Relaxed surfaces of Gd2TiO5 (Pnma)

Miller indices refer to the conventional cell with roughly a = 10.5 Å, b = 3.7 Å, c = 11.3 Å. A slab's termination, or an adsorbate's site, needn't be the most stable one. Unless it was free, the lattice is the bulk crystal's, which may come from another functional.

A (010) slab with H added as an adsorbate (16 Gd, 1 H, 40 O and 8 Ti atoms, net moment 1 μB), relaxed in r2SCAN+U with the first 16 atoms held:
65
Lattice="10.4878 0 0 0 11.3471 0 0 0 20.9972" pbc="T T F"
O 2.272 0.445 6.302
O 7.516 5.231 6.3
O 2.459 8.395 6.31
O 7.702 8.628 6.31
O 8.117 1.363 6.442
O 2.872 4.315 6.444
Gd 1.311 2.57 6.59
Gd 6.554 3.106 6.59
Gd 1.534 6.257 6.613
Gd 6.777 10.766 6.612
O 5.389 1.213 6.697
O 0.145 4.463 6.696
Ti 6.956 6.963 6.691
Ti 1.713 10.059 6.691
O 5.227 7.128 6.769
O 10.472 9.894 6.769
Ti 8.733 1.356 8.198
Ti 3.481 4.336 8.205
Gd 9.087 5.007 8.219
O 0.086 6.852 8.249
Gd 9.229 8.789 8.235
Gd 3.86 0.64 8.264
O 10.47 1.819 8.308
O 7.844 3.058 8.34
O 5.216 3.883 8.315
O 2.858 6.163 8.309
Gd 3.997 8.243 8.267
O 5.378 10.154 8.29
O 8.144 10.87 8.308
O 2.616 2.644 8.355
O 7.713 6.94 8.399
O 2.504 10.072 8.371
O 8.049 1.288 10.12
O 2.412 0.559 10.212
O 5.177 1.197 10.224
O 2.752 4.482 10.188
O 10.364 4.516 10.191
O 7.599 5.16 10.206
Gd 1.279 6.438 10.155
O 2.708 8.217 10.233
O 7.856 8.73 10.187
O 0.019 9.233 10.185
Gd 1.251 2.561 10.255
Gd 6.488 3.104 10.282
Ti 7.017 7.009 10.306
O 5.287 7.437 10.257
Ti 1.722 9.983 10.3
Gd 6.662 10.712 10.257
Ti 8.79 1.288 11.829
O 0.024 1.518 11.758
O 5.195 4.203 11.772
O 5.194 10.158 11.822
Gd 3.719 0.563 11.909
Ti 3.481 4.339 11.872
Gd 8.985 5.042 11.894
Gd 9.215 8.726 11.923
O 0.012 6.781 12
Gd 3.982 8.376 11.969
O 7.716 6.984 12.055
O 2.773 2.73 12.244
O 8.007 2.938 12.221
O 2.513 10.026 12.166
O 8.306 10.876 12.196
O 2.869 6.109 12.567
H 1.933 6.279 12.798

A (010) slab with H added as an adsorbate (16 Gd, 1 H, 40 O and 8 Ti atoms, net moment 1 μB), relaxed in r2SCAN+U with the first 16 atoms held:
65
Lattice="10.4878 0 0 0 11.3471 0 0 0 20.9972" pbc="T T F"
O 2.272 0.445 6.302
O 7.516 5.231 6.3
O 2.459 8.395 6.31
O 7.702 8.628 6.31
O 8.117 1.363 6.442
O 2.872 4.315 6.444
Gd 1.311 2.57 6.59
Gd 6.554 3.106 6.59
Gd 1.534 6.257 6.613
Gd 6.777 10.766 6.612
O 5.389 1.213 6.697
O 0.145 4.463 6.696
Ti 6.956 6.963 6.691
Ti 1.713 10.059 6.691
O 5.227 7.128 6.769
O 10.472 9.894 6.769
Gd 3.872 0.649 8.234
Ti 8.722 1.365 8.204
Ti 3.461 4.327 8.248
Gd 9.097 5.011 8.228
Gd 3.999 8.237 8.219
Gd 9.234 8.787 8.221
O 10.457 1.817 8.295
O 2.612 2.603 8.348
O 7.844 3.068 8.34
O 5.2 3.87 8.336
O 2.877 6.182 8.298
O 0.096 6.865 8.268
O 5.363 10.151 8.272
O 8.132 10.866 8.307
O 7.717 6.947 8.392
O 2.478 10.061 8.386
O 8.012 1.283 10.12
O 2.701 4.464 10.142
O 2.362 0.46 10.171
O 5.145 1.171 10.208
O 10.343 4.499 10.213
O 7.588 5.187 10.202
Gd 1.344 6.331 10.195
O 5.276 7.457 10.211
O 2.664 8.282 10.161
O 7.892 8.734 10.165
O 0.047 9.474 10.192
Gd 1.255 2.569 10.262
Gd 6.461 3.122 10.317
Ti 7.02 7.021 10.296
Ti 1.773 9.979 10.284
Gd 6.659 10.707 10.255
O 0.03 1.406 11.694
Ti 8.797 1.272 11.813
O 5.16 10.138 11.819
Gd 3.721 0.568 11.866
O 5.334 4.119 11.914
Ti 3.561 4.226 11.93
Gd 8.957 5.072 11.9
O 10.438 6.842 11.925
Gd 3.999 8.321 11.89
Gd 9.208 8.756 11.915
O 2.407 9.978 12.049
O 2.74 2.574 12.137
O 7.662 7.032 12.05
O 8.095 2.948 12.214
O 8.252 10.87 12.189
O 2.842 6.238 12.292
H 2.05 6.331 12.84

A (010) slab with H added as an adsorbate (16 Gd, 1 H, 40 O and 8 Ti atoms, net moment 1 μB), relaxed in r2SCAN+U with the first 16 atoms held:
65
Lattice="10.4878 0 0 0 11.3471 0 0 0 20.9972" pbc="T T F"
O 2.272 0.445 6.302
O 7.516 5.231 6.3
O 2.459 8.395 6.31
O 7.702 8.628 6.31
O 8.117 1.363 6.442
O 2.872 4.315 6.444
Gd 1.311 2.57 6.59
Gd 6.554 3.106 6.59
Gd 1.534 6.257 6.613
Gd 6.777 10.766 6.612
O 5.389 1.213 6.697
O 0.145 4.463 6.696
Ti 6.956 6.963 6.691
Ti 1.713 10.059 6.691
O 5.227 7.128 6.769
O 10.472 9.894 6.769
Gd 3.853 0.644 8.231
Ti 8.722 1.362 8.197
Ti 3.482 4.32 8.192
O 10.459 1.808 8.315
O 2.604 2.619 8.339
O 7.854 3.059 8.324
O 5.233 3.875 8.295
Gd 9.111 5.039 8.262
O 2.887 6.137 8.318
O 0.132 6.865 8.287
Gd 4.002 8.236 8.252
Gd 9.232 8.782 8.266
O 5.356 10.165 8.274
O 8.11 10.905 8.338
O 7.745 6.933 8.374
O 2.48 10.077 8.398
O 2.89 4.358 10.14
O 2.332 0.511 10.202
O 5.101 1.195 10.195
O 7.973 1.352 10.203
Gd 6.411 3.146 10.155
O 10.441 4.489 10.229
O 7.659 5.082 10.248
O 5.185 7.581 10.202
O 2.586 8.282 10.18
O 7.895 8.8 10.194
O 0.012 9.592 10.193
Gd 1.244 2.576 10.285
Gd 1.436 6.291 10.26
Ti 6.944 7.021 10.293
Ti 1.743 10.003 10.295
Gd 6.598 10.67 10.256
O 10.408 1.579 11.806
O 10.442 6.898 11.79
O 5.103 10.179 11.846
Gd 3.699 0.593 11.886
Ti 8.716 1.255 11.889
O 5.314 3.961 11.926
Ti 3.575 4.33 11.867
Gd 9.011 5.197 11.92
Gd 3.922 8.271 11.915
Gd 9.177 8.731 11.932
O 2.372 10.021 12.058
O 2.715 2.739 12.239
O 3.073 6.071 12.236
O 7.764 7.003 12.166
O 8.259 10.91 12.273
O 7.891 2.956 12.536
H 6.98 3.165 12.814

A (010) slab with H added as an adsorbate (16 Gd, 1 H, 40 O and 8 Ti atoms, net moment 1 μB), relaxed in r2SCAN+U with the first 16 atoms held:
65
Lattice="10.4878 0 0 0 11.3471 0 0 0 20.9972" pbc="T T F"
O 2.272 0.445 6.302
O 7.516 5.231 6.3
O 2.459 8.395 6.31
O 7.702 8.628 6.31
O 8.117 1.363 6.442
O 2.872 4.315 6.444
Gd 1.311 2.57 6.59
Gd 6.554 3.106 6.59
Gd 1.534 6.257 6.613
Gd 6.777 10.766 6.612
O 5.389 1.213 6.697
O 0.145 4.463 6.696
Ti 6.956 6.963 6.691
Ti 1.713 10.059 6.691
O 5.227 7.128 6.769
O 10.472 9.894 6.769
Gd 3.866 0.66 8.213
Ti 3.479 4.317 8.206
Gd 9.086 4.992 8.215
Gd 3.988 8.224 8.227
Gd 9.222 8.788 8.219
Ti 8.81 1.355 8.258
O 0.086 1.916 8.347
O 2.654 2.609 8.35
O 5.206 3.871 8.337
O 2.873 6.163 8.321
O 0.112 6.868 8.287
O 5.317 10.15 8.312
O 8.06 10.775 8.337
O 7.823 3.122 8.362
O 7.699 6.952 8.406
O 2.461 10.067 8.412
O 2.727 4.407 10.138
Gd 6.683 10.701 10.148
O 2.353 0.505 10.224
O 7.963 1.243 10.188
Gd 1.191 2.562 10.246
Gd 6.505 3.107 10.249
O 7.579 5.208 10.24
Gd 1.326 6.325 10.239
O 5.285 7.574 10.239
O 2.634 8.257 10.191
O 7.913 8.733 10.195
O 5.128 1.121 10.266
O 10.347 4.499 10.259
Ti 7.016 7.039 10.325
O 0.066 9.561 10.27
Ti 1.801 10.003 10.3
O 10.451 1.433 11.736
O 5.219 4.193 11.721
Ti 3.503 4.382 11.823
O 10.346 6.888 11.842
Gd 3.697 0.685 11.904
Ti 8.721 1.275 11.871
Gd 8.944 5.089 11.916
Gd 3.92 8.146 11.934
Gd 9.188 8.774 11.946
O 2.575 10.007 12.032
O 7.609 7.056 12.094
O 2.778 2.715 12.246
O 8.019 2.959 12.235
O 5.315 10.145 12.214
O 2.999 6.137 12.254
O 8.12 10.871 12.292
H 6.166 10.278 12.666

A (010) slab with H added as an adsorbate (16 Gd, 1 H, 40 O and 8 Ti atoms, net moment 1 μB), relaxed in r2SCAN+U with the first 16 atoms held:
65
Lattice="10.4878 0 0 0 11.3471 0 0 0 20.9972" pbc="T T F"
O 2.272 0.445 6.302
O 7.516 5.231 6.3
O 2.459 8.395 6.31
O 7.702 8.628 6.31
O 8.117 1.363 6.442
O 2.872 4.315 6.444
Gd 1.311 2.57 6.59
Gd 6.554 3.106 6.59
Gd 1.534 6.257 6.613
Gd 6.777 10.766 6.612
O 5.389 1.213 6.697
O 0.145 4.463 6.696
Ti 6.956 6.963 6.691
Ti 1.713 10.059 6.691
O 5.227 7.128 6.769
O 10.472 9.894 6.769
Gd 3.849 0.651 8.21
Ti 8.708 1.37 8.198
Gd 9.111 5.017 8.231
Gd 3.978 8.234 8.226
Gd 9.282 8.774 8.235
O 5.364 10.13 8.245
O 10.437 1.798 8.265
O 2.592 2.586 8.325
O 7.853 3.073 8.343
Ti 3.452 4.306 8.25
O 2.891 6.176 8.312
O 0.121 6.868 8.277
O 8.125 10.856 8.308
O 5.192 3.834 8.351
O 7.73 6.939 8.405
O 2.477 10.071 8.396
O 5.162 1.064 10.11
O 7.956 1.254 10.115
O 2.663 4.38 10.094
Gd 6.657 10.678 10.139
O 2.401 0.541 10.171
Gd 1.166 2.557 10.244
O 10.293 4.521 10.206
O 5.333 7.68 10.215
O 2.653 8.3 10.197
O 7.956 8.753 10.153
Gd 6.438 3.069 10.341
O 7.446 5.192 10.281
Gd 1.423 6.316 10.271
Ti 7.028 7.072 10.303
O 0.094 9.571 10.253
Ti 1.836 10.065 10.334
O 10.437 1.251 11.625
Ti 8.732 1.242 11.821
O 10.385 6.886 11.844
Gd 3.781 0.923 11.866
Ti 3.514 4.259 11.898
Gd 8.954 5.106 11.886
Gd 3.957 8.221 11.935
Gd 9.238 8.79 11.916
O 5.041 3.182 12.03
O 2.609 10.088 12.028
O 2.438 2.656 12.102
O 3.206 6.165 12.133
O 7.638 7.09 12.062
O 8.118 2.964 12.184
O 5.362 10.226 12.182
O 8.096 10.866 12.235
H 6.216 10.339 12.641

A (010) slab with H added as an adsorbate (16 Gd, 1 H, 40 O and 8 Ti atoms, net moment 1 μB), relaxed in r2SCAN+U with the first 16 atoms held:
65
Lattice="10.4878 0 0 0 11.3471 0 0 0 20.9972" pbc="T T F"
O 2.272 0.445 6.302
O 7.516 5.231 6.3
O 2.459 8.395 6.31
O 7.702 8.628 6.31
O 8.117 1.363 6.442
O 2.872 4.315 6.444
Gd 1.311 2.57 6.59
Gd 6.554 3.106 6.59
Gd 1.534 6.257 6.613
Gd 6.777 10.766 6.612
O 5.389 1.213 6.697
O 0.145 4.463 6.696
Ti 6.956 6.963 6.691
Ti 1.713 10.059 6.691
O 5.227 7.128 6.769
O 10.472 9.894 6.769
Gd 3.873 0.648 8.233
Ti 8.708 1.358 8.226
Ti 3.483 4.319 8.201
Gd 9.104 5.032 8.225
Gd 4.003 8.237 8.233
Gd 9.235 8.786 8.223
O 10.457 1.818 8.33
O 2.608 2.604 8.336
O 7.856 3.081 8.331
O 5.215 3.871 8.298
O 2.883 6.15 8.317
O 0.111 6.868 8.269
O 5.353 10.156 8.266
O 8.127 10.862 8.307
O 7.717 6.954 8.384
O 2.48 10.075 8.396
O 7.949 1.285 10.11
O 2.751 4.362 10.123
O 7.866 8.738 10.147
O 2.304 0.5 10.207
O 5.096 1.191 10.218
Gd 1.231 2.581 10.237
O 10.377 4.48 10.209
O 7.587 5.206 10.176
O 5.252 7.489 10.193
O 2.623 8.275 10.164
O 0.023 9.551 10.182
Gd 6.499 3.12 10.274
Gd 1.377 6.317 10.264
Ti 6.992 7.036 10.29
Ti 1.756 9.989 10.288
Gd 6.642 10.709 10.272
O 5.23 4.184 11.757
Ti 3.509 4.372 11.835
O 10.359 6.886 11.798
O 5.098 10.145 11.815
Gd 3.713 0.582 11.873
Ti 8.77 1.309 11.868
Gd 8.94 5.11 11.874
Gd 3.932 8.25 11.909
Gd 9.173 8.773 11.897
O 7.603 7.042 12.049
O 0.2 1.653 12.132
O 8.047 3.04 12.119
O 2.369 9.992 12.053
O 8.278 10.848 12.134
O 2.976 6.113 12.202
O 2.742 2.718 12.26
H 0.749 1.891 12.886

A (010) slab with H added as an adsorbate (16 Gd, 1 H, 40 O and 8 Ti atoms, net moment 1 μB), relaxed in r2SCAN+U with the first 16 atoms held:
65
Lattice="10.4878 0 0 0 11.3471 0 0 0 20.9972" pbc="T T F"
O 2.272 0.445 6.302
O 7.516 5.231 6.3
O 2.459 8.395 6.31
O 7.702 8.628 6.31
O 8.117 1.363 6.442
O 2.872 4.315 6.444
Gd 1.311 2.57 6.59
Gd 6.554 3.106 6.59
Gd 1.534 6.257 6.613
Gd 6.777 10.766 6.612
O 5.389 1.213 6.697
O 0.145 4.463 6.696
Ti 6.956 6.963 6.691
Ti 1.713 10.059 6.691
O 5.227 7.128 6.769
O 10.472 9.894 6.769
Ti 8.738 1.365 8.191
Ti 3.479 4.319 8.203
Gd 9.109 5.025 8.237
Gd 9.265 8.777 8.249
Gd 3.84 0.65 8.252
O 10.47 1.81 8.301
O 2.603 2.621 8.338
O 7.86 3.063 8.34
O 5.216 3.846 8.317
O 2.879 6.149 8.31
O 0.111 6.855 8.276
Gd 3.969 8.232 8.252
O 5.369 10.162 8.298
O 8.129 10.867 8.307
O 7.723 6.945 8.398
O 2.501 10.083 8.374
O 8.033 1.266 10.108
O 2.757 4.401 10.133
O 2.43 0.589 10.216
O 10.348 4.481 10.228
O 7.571 5.177 10.201
O 5.272 7.533 10.221
O 2.652 8.214 10.206
O 7.844 8.744 10.165
O 10.449 9.453 10.212
Gd 6.681 10.723 10.156
O 5.179 1.128 10.268
Gd 1.236 2.551 10.277
Gd 6.484 3.104 10.275
Gd 1.36 6.342 10.267
Ti 6.994 7.029 10.295
Ti 1.728 10.015 10.302
O 10.482 1.406 11.74
Ti 8.754 1.272 11.83
O 5.221 4.145 11.76
Ti 3.498 4.377 11.837
O 10.336 6.858 11.845
Gd 3.688 0.662 11.931
Gd 8.942 5.084 11.889
Gd 3.902 8.175 11.949
Gd 9.178 8.755 11.902
O 7.607 7.026 12.053
O 2.667 10.034 12.103
O 2.72 2.738 12.244
O 8.022 2.934 12.199
O 5.382 10.137 12.154
O 8.133 10.894 12.24
O 2.977 6.117 12.259
H 6.216 10.259 12.638

A (010) slab with H added as an adsorbate (16 Gd, 1 H, 40 O and 8 Ti atoms, net moment 1 μB), relaxed in r2SCAN+U with the first 16 atoms held:
65
Lattice="10.4878 0 0 0 11.3471 0 0 0 20.9972" pbc="T T F"
O 2.272 0.445 6.302
O 7.516 5.231 6.3
O 2.459 8.395 6.31
O 7.702 8.628 6.31
O 8.117 1.363 6.442
O 2.872 4.315 6.444
Gd 1.311 2.57 6.59
Gd 6.554 3.106 6.59
Gd 1.534 6.257 6.613
Gd 6.777 10.766 6.612
O 5.389 1.213 6.697
O 0.145 4.463 6.696
Ti 6.956 6.963 6.691
Ti 1.713 10.059 6.691
O 5.227 7.128 6.769
O 10.472 9.894 6.769
Gd 3.864 0.662 8.237
Ti 8.731 1.361 8.194
Ti 3.482 4.315 8.202
Gd 3.998 8.231 8.248
O 10.466 1.804 8.302
O 2.602 2.611 8.343
O 7.861 3.056 8.334
O 5.216 3.842 8.315
Gd 9.09 5.035 8.256
O 2.895 6.152 8.313
O 0.121 6.869 8.281
Gd 9.239 8.769 8.253
O 5.359 10.176 8.275
O 8.118 10.865 8.309
O 7.738 6.944 8.368
O 2.485 10.08 8.405
O 8.017 1.256 10.111
O 2.77 4.388 10.126
O 2.358 0.527 10.201
O 10.385 4.48 10.222
O 7.637 5.125 10.218
Gd 1.349 6.31 10.243
O 5.212 7.743 10.229
O 2.58 8.267 10.186
O 7.927 8.793 10.186
O 0.055 9.591 10.24
Gd 6.69 10.681 10.175
O 5.137 1.115 10.266
Gd 1.189 2.568 10.268
Gd 6.527 3.127 10.285
Ti 6.942 7.039 10.297
Ti 1.782 10.014 10.289
O 10.469 1.423 11.75
Ti 8.736 1.273 11.84
O 5.223 4.155 11.753
Ti 3.506 4.377 11.825
O 10.392 6.892 11.804
Gd 3.689 0.695 11.901
Gd 8.929 5.133 11.929
Gd 3.897 8.177 11.93
Gd 9.155 8.726 11.957
O 2.561 10.039 12.017
O 2.732 2.725 12.229
O 8.004 2.926 12.211
O 3.007 6.13 12.229
O 7.71 7.025 12.168
O 5.293 10.193 12.235
O 8.086 10.909 12.257
H 6.14 10.317 12.696

A (010) slab (16 Gd, 40 O and 8 Ti atoms), relaxed in r2SCAN+U with the first 16 atoms held:
64
Lattice="10.4878 0 0 0 11.3471 0 0 0 20.9972" pbc="T T F"
O 2.272 0.445 6.302
O 7.516 5.231 6.3
O 2.459 8.395 6.31
O 7.702 8.628 6.31
O 8.117 1.363 6.442
O 2.872 4.315 6.444
Gd 1.311 2.57 6.59
Gd 6.554 3.106 6.59
Gd 1.534 6.257 6.613
Gd 6.777 10.766 6.612
O 5.389 1.213 6.697
O 0.145 4.463 6.696
Ti 6.956 6.963 6.691
Ti 1.713 10.059 6.691
O 5.227 7.128 6.769
O 10.472 9.894 6.769
Gd 3.864 0.647 8.234
Ti 8.726 1.356 8.2
Ti 3.482 4.32 8.202
Gd 9.109 5.029 8.234
Gd 3.993 8.235 8.232
Gd 9.236 8.788 8.232
O 10.463 1.81 8.302
O 2.615 2.605 8.336
O 7.858 3.07 8.336
O 5.219 3.867 8.304
O 2.882 6.158 8.309
O 0.107 6.867 8.273
O 5.352 10.156 8.273
O 8.125 10.865 8.307
O 7.716 6.952 8.393
O 2.472 10.07 8.394
O 8.006 1.279 10.108
O 2.759 4.396 10.109
O 2.351 0.485 10.194
O 5.126 1.192 10.228
O 10.368 4.484 10.228
O 7.595 5.191 10.193
O 5.257 7.483 10.198
O 2.618 8.279 10.166
O 7.862 8.744 10.166
O 0.013 9.541 10.2
Gd 1.24 2.561 10.27
Gd 6.484 3.114 10.269
Gd 1.368 6.321 10.268
Ti 6.994 7.029 10.3
Ti 1.751 9.994 10.3
Gd 6.613 10.702 10.267
O 0.005 1.459 11.736
O 5.248 4.219 11.731
Ti 8.764 1.291 11.811
Ti 3.52 4.385 11.811
O 10.332 6.886 11.805
O 5.089 10.137 11.804
Gd 3.701 0.583 11.889
Gd 8.943 5.092 11.889
Gd 3.923 8.244 11.911
Gd 9.166 8.779 11.911
O 7.605 7.035 12.058
O 2.362 9.987 12.058
O 2.774 2.721 12.192
O 8.016 2.954 12.192
O 2.962 6.119 12.201
O 8.205 10.905 12.201
